Relaxed structures from a DFT study of a free-standing (001) film of 6 cation layers cut from polar orthorhombic (Pca21) ZrO2; polar axis c, with 1 × (O replaced by N on the positive face and O replaced by F on the negative face) per 27 Å² cell

They can include metastable forms, forms that only their symmetry keeps from distorting, and reference structures, such as a clean host or a free molecule. Many lattices were held, and may come from another functional. Learned potentials proposed many of the starting structures, and made any amorphous part.

A film (1 F, 1 N, 22 O and 12 Zr atoms), relaxed in r2SCAN+rVV10:
36
Lattice="5.0622 0 0 0 5.2732 0 0 0 28.7" pbc="T T F"
O 4.66 1.201 6.977
O 0.433 3.826 7.123
Zr 0.901 0.229 8.088
Zr 4.116 2.777 8.054
O 2.462 1.495 8.889
O 2.597 4.148 8.948
N 5.001 1.635 9.552
O 0.055 4.287 9.621
Zr 3.598 0.262 10.292
Zr 1.448 2.856 10.272
O 2.308 1.39 11.557
O 2.756 4.025 11.584
O 4.665 0.67 12.243
O 0.399 3.312 12.215
Zr 3.739 2.475 12.862
Zr 1.334 5.097 12.869
O 2.327 1.244 14.126
O 2.742 3.879 14.128
O 4.691 1.965 14.753
O 0.385 4.595 14.758
Zr 3.697 0.167 15.381
Zr 1.381 2.801 15.394
O 2.339 1.405 16.686
O 2.736 4.045 16.659
O 4.682 0.683 17.276
O 0.384 3.318 17.28
Zr 1.336 5.117 17.911
Zr 3.771 2.446 17.976
O 2.704 3.894 19.128
O 2.304 1.242 19.214
O 0.287 4.547 19.845
O 4.693 1.943 19.925
Zr 3.555 0.085 20.462
Zr 1.476 2.876 20.457
O 2.563 4.12 21.617
F 2.386 1.47 21.723

A film (1 F, 1 N, 22 O and 12 Zr atoms), relaxed in r2SCAN+rVV10:
36
Lattice="5.0622 0 0 0 5.2732 0 0 0 29" pbc="T T F"
O 2.515 1.487 7.022
O 0.083 4.213 7.36
Zr 3.78 2.745 7.974
Zr 1.381 0.221 8.188
O 0.175 1.803 9.143
N 2.726 4.106 9.083
O 2.744 1.527 9.507
O 0.451 4.654 10.112
Zr 1.482 2.885 10.483
Zr 3.725 0.133 10.589
O 2.774 4.006 11.805
O 2.298 1.385 11.894
O 4.681 0.726 12.439
O 0.353 3.309 12.411
Zr 3.704 2.462 13.134
Zr 1.329 5.098 13.065
O 2.289 1.22 14.407
O 2.686 3.874 14.359
O 4.651 1.948 15.006
O 0.317 4.577 14.955
Zr 3.658 0.151 15.639
Zr 1.333 2.799 15.636
O 2.678 4.041 16.903
O 2.288 1.407 16.95
O 4.634 0.678 17.529
O 0.323 3.325 17.514
Zr 3.721 2.441 18.226
Zr 1.288 5.115 18.163
O 2.653 3.889 19.377
O 2.255 1.236 19.471
O 0.237 4.539 20.095
O 4.645 1.936 20.175
Zr 3.507 0.078 20.714
Zr 1.427 2.868 20.709
O 2.517 4.11 21.868
F 2.326 1.459 21.978
